Relaxed surfaces of Mo3Te4Na2 (P-1)

Miller indices refer to the conventional cell with roughly a = 7.8 Å, b = 7.7 Å, c = 7.8 Å, alpha = 90.7°, beta = 97.3°, gamma = 98.3°. A slab's termination, or an adsorbate's site, needn't be the most stable one. Unless it was free, the lattice is the bulk crystal's, which may come from another functional.

A (-111) slab (18 Mo, 12 Na and 24 Te atoms), relaxed in r2SCAN+rVV10:
54
Lattice="9.8189 0 0 4.1108 9.3672 0 0 0 30.8687" pbc="T T F"
Te 8.043 7.417 7.612
Te 11.47 5.882 8.494
Mo 8.873 5.316 9.193
Na 2.895 3.109 9.426
Te 6.252 4.569 9.524
Mo 9.741 7.676 9.747
Na 4.022 6.554 10.232
Mo 7.312 7.063 10.224
Na 6.857 1.652 10.395
Te 9.693 3.03 10.532
Te 3.965 0.353 10.797
Mo 10.584 5.627 11.198
Na 0.922 0.281 11.571
Mo 8.006 4.977 11.696
Te 11.655 8.189 11.684
Te 3.234 4.387 12.276
Mo 8.937 7.498 12.271
Te 6.235 6.84 12.766
Te 6.624 2.804 13.292
Te 9.747 5.397 13.798
Mo 3.943 2.246 13.853
Te 1.284 1.524 14.285
Na 11.952 9.308 14.386
Mo 4.87 4.67 14.501
Mo 2.343 4.041 14.936
Te 8.871 9.28 15.141
Na 8.886 3.279 15.434
Na 6.032 7.963 15.434
Te 3.192 6.646 15.727
Mo 5.61 2.518 15.932
Mo 3.082 1.889 16.367
Na 9.931 6.619 16.483
Te 6.668 5.035 16.583
Mo 4.01 4.313 17.015
Te 8.025 1.162 17.07
Te 11.148 3.755 17.577
Te 5.829 9.086 18.103
Te 4.719 2.172 18.593
Mo 12.945 8.428 18.598
Mo 9.766 1.582 19.172
Te 10.228 7.737 19.185
Na 7.031 6.278 19.297
Mo 7.188 0.932 19.67
Te 3.987 6.206 20.072
Te 8.079 3.529 20.337
Na 10.915 4.907 20.474
Na 3.931 0.005 20.637
Mo 4.752 8.863 20.645
Mo 12.142 8.25 21.122
Te 1.701 1.99 21.344
Na 5.058 3.45 21.443
Mo 8.898 1.243 21.675
Te 6.301 0.677 22.375
Te 4.02 8.509 23.257

A (001) slab (24 Mo, 16 Na and 32 Te atoms), relaxed in r2SCAN+rVV10:
72
Lattice="7.602 0 0 2.3483 14.8449 0 0 0 30.7105" pbc="T T F"
Na 6.938 14.768 7.552
Na 2.967 4.271 8.104
Na 4.355 11.166 8.204
Te 7.949 5.796 8.536
Te 9.25 13.091 8.487
Te 5.907 2.033 9.183
Te 7.007 9.434 9.291
Mo 0.501 0.427 9.693
Te 4.051 6.523 9.796
Mo 1.629 7.901 9.755
Te 5.233 13.79 9.811
Te 1.891 2.649 10.476
Te 3.009 10.095 10.617
Mo 8.183 14.504 10.746
Mo 6.961 7.091 10.794
Mo 1.59 5.633 11.06
Mo 2.769 13.035 11.079
Na 4.389 3.765 11.279
Na 5.545 11.078 11.449
Mo 7.152 1.795 11.715
Mo 8.274 9.206 11.812
Mo 1.75 0.343 12.026
Mo 2.89 7.75 12.09
Te 6.86 4.729 12.242
Te 8.031 12.194 12.271
Te 4.689 1.042 12.887
Te 5.835 8.402 12.997
Mo 8.206 6.905 13.185
Mo 9.393 14.378 13.159
Te 2.922 5.358 13.503
Te 4.104 12.851 13.523
Te 0.719 1.7 14.294
Te 1.844 9.056 14.409
Na 5.72 3.492 14.72
Na 6.922 10.909 14.764
Na 3.259 0.124 15.33
Na 4.357 7.439 15.38
Na 3.043 11.498 15.947
Na 1.896 4.071 15.991
Te 8.121 13.352 16.302
Te 6.897 5.863 16.417
Te 4.694 2.205 17.208
Te 5.86 9.557 17.188
Mo 7.012 0.658 17.526
Mo 8.173 8.03 17.551
Te 4.129 14.006 17.714
Te 2.927 6.521 17.823
Te 1.934 10.214 18.44
Te 0.755 2.834 18.469
Mo 7.074 14.658 18.621
Mo 5.866 7.22 18.684
Mo 9.293 13.202 18.899
Mo 8.066 5.768 18.995
Na 4.42 11.33 19.262
Na 3.227 3.798 19.431
Mo 7.195 9.373 19.631
Mo 6.026 1.93 19.65
Mo 0.655 0.472 19.917
Mo 1.781 7.904 19.964
Te 6.955 12.313 20.094
Te 5.725 4.914 20.234
Te 3.564 1.04 20.915
Te 4.731 8.617 20.9
Mo 7.115 7.136 21.017
Mo 8.336 14.507 20.956
Te 2.957 12.974 21.42
Te 1.708 5.53 21.528
Te 7.269 1.767 22.174
Te 8.316 9.317 22.224
Na 5.609 11.242 22.506
Na 4.649 3.292 22.607
Na 3.026 7.639 23.159
